Relaxed crystal structures

Ti3MoN4 (I4/mmm), relaxed in r2SCAN:
{"group": "I4/mmm", "cell": {"a": 4.261, "c": 8.481}, "sites": [["Mo", "2a", 0, 0, 0], ["Ti", "2b", 0, 0, 0.5], ["Ti", "4d", 0, 0.5, 0.25], ["N", "4c", 0, 0.5, 0], ["N", "4e", 0, 0, 0.2563]]}

Sc4Hf3WN8 (R-3m), relaxed in PBEsol:
{"group": "R-3m", "cell": {"a": 6.302, "c": 15.323}, "sites": [["Sc", "9d", 0.5, 0, 0.5], ["Sc", "3a", 0, 0, 0], ["W", "3b", 0, 0, 0.5], ["Hf", "9e", 0.5, 0, 0], ["N", "6c", 0, 0, 0.2511], ["N", "18h", 0.1655, 0.8345, 0.5833]]}

Sc4Zr3WN8 (R-3m), relaxed in PBEsol:
{"group": "R-3m", "cell": {"a": 6.334, "c": 15.365}, "sites": [["Sc", "9d", 0.5, 0, 0.5], ["Sc", "3a", 0, 0, 0], ["W", "3b", 0, 0, 0.5], ["Zr", "9e", 0.5, 0, 0], ["N", "6c", 0, 0, 0.2496], ["N", "18h", 0.166, 0.834, 0.5819]]}

Sc5Zr2WN8 (C2/m), relaxed in PBEsol:
{"group": "C2/m", "cell": {"a": 10.861, "b": 6.295, "c": 6.294, "beta": 124.98}, "sites": [["W", "2a", 0, 0, 0], ["Sc", "2b", 0, 0.5, 0], ["Sc", "2c", 0, 0, 0.5], ["Sc", "2d", 0, 0.5, 0.5], ["Zr", "4e", 0.25, 0.25, 0], ["Sc", "4f", 0.25, 0.25, 0.5], ["N", "8j", 0.0007, 0.246, 0.2468], ["N", "4i", 0.2474, 0, 0.2497], ["N", "4i", 0.25, 0, 0.7501]]}

Sc5Zr2WN8 (C2/m), relaxed in r2SCAN:
{"group": "C2/m", "cell": {"a": 10.934, "b": 6.34, "c": 6.339, "beta": 124.96}, "sites": [["W", "2a", 0, 0, 0], ["Sc", "2b", 0, 0.5, 0], ["Sc", "2c", 0, 0, 0.5], ["Sc", "2d", 0, 0.5, 0.5], ["Zr", "4e", 0.25, 0.25, 0], ["Sc", "4f", 0.25, 0.25, 0.5], ["N", "8j", 0.0005, 0.2468, 0.2473], ["N", "4i", 0.2485, 0, 0.2504], ["N", "4i", 0.25, 0, 0.7507]]}

Sc4Ti3WN8 (R-3m), relaxed in PBEsol:
{"group": "R-3m", "cell": {"a": 6.122, "c": 14.966}, "sites": [["Sc", "9d", 0.5, 0, 0.5], ["Sc", "3a", 0, 0, 0], ["W", "3b", 0, 0, 0.5], ["Ti", "9e", 0.5, 0, 0], ["N", "6c", 0, 0, 0.2546], ["N", "18h", 0.1618, 0.8382, 0.5852]]}
